Relaxed point defects in Zn10NiSi9P20 (I-4)

Each is one defect in a periodic cell, named by the atoms that it adds and removes. Nearby atoms may have rearranged, and its site needn't be the most stable one. Unless it was free, the lattice is the bulk crystal's, which may come from another functional.

One Zn vacancy (Ni2P40Si18Zn19, net moment 1.8 μB), relaxed in r2SCAN:
79
Lattice="0 0 10.4796 11.9887 0 0 0 11.9887 0" pbc="T T T"
Zn 0.005 0.002 0.003
Zn 2.448 4.826 0.025
Zn 9.535 7.176 0.02
Si 1.217 8.406 0.03
Si 8.343 10.782 0.041
P 2.996 9.055 1.21
P 6.551 10.093 1.178
P 1.891 0.566 1.299
P 5.319 1.837 1.308
P 9.063 2.975 1.3
P 0.532 4.247 1.316
P 4.34 5.401 1.342
P 7.637 6.621 1.321
P 11.44 7.76 1.312
P 10.107 11.432 1.302
Si 9.595 1.199 2.613
Zn 1.194 2.384 2.615
Si 4.788 3.601 2.617
Zn 8.383 4.799 2.622
Si 11.983 6.009 2.624
Zn 3.595 7.254 2.588
Si 7.171 8.447 2.575
Zn 10.793 9.612 2.632
Si 2.413 10.756 2.562
Zn 5.997 11.92 2.555
P 7.823 0.657 3.911
P 11.368 1.643 3.933
P 3.019 3.071 3.94
P 6.548 4.114 3.934
P 10.226 5.469 3.937
P 1.76 6.55 3.923
P 5.437 7.892 3.923
P 8.951 8.932 3.927
P 0.647 10.344 3.92
P 4.149 11.315 3.916
Zn 3.56 1.171 5.249
Si 7.184 2.379 5.225
Zn 10.81 3.552 5.214
Si 2.392 4.809 5.233
Zn 5.991 6.011 5.224
Si 9.586 7.213 5.24
Zn 1.187 8.449 5.229
Si 4.796 9.602 5.235
Zn 8.417 10.809 5.265
Ni 0.024 11.987 5.257
P 5.461 1.744 6.549
P 8.917 3.019 6.527
P 0.675 4.149 6.545
P 4.118 5.441 6.544
P 11.315 7.846 6.547
P 10.338 11.364 6.542
P 1.685 0.601 6.58
P 7.861 6.573 6.552
P 3.079 8.969 6.56
P 6.512 10.243 6.567
Zn 4.787 3.59 7.837
Si 8.386 4.793 7.835
Zn 9.59 1.195 7.861
Si 1.22 2.393 7.872
Zn 0.004 5.998 7.859
Si 3.611 7.197 7.876
Zn 7.174 8.412 7.89
Si 10.783 9.602 7.876
Zn 2.45 10.784 7.927
Si 5.952 11.982 7.905
P 6.61 4.348 9.147
P 7.75 0.527 9.171
P 11.432 1.884 9.17
P 2.98 2.936 9.191
P 10.139 5.326 9.166
P 1.838 6.676 9.183
P 5.403 7.578 9.234
P 9.014 9.076 9.191
P 0.562 10.108 9.179
P 4.286 11.367 9.273
Si 3.618 1.169 10.452
Zn 7.169 2.433 10.462
Si 10.791 3.606 10.475
Ni 6.001 5.962 10.474
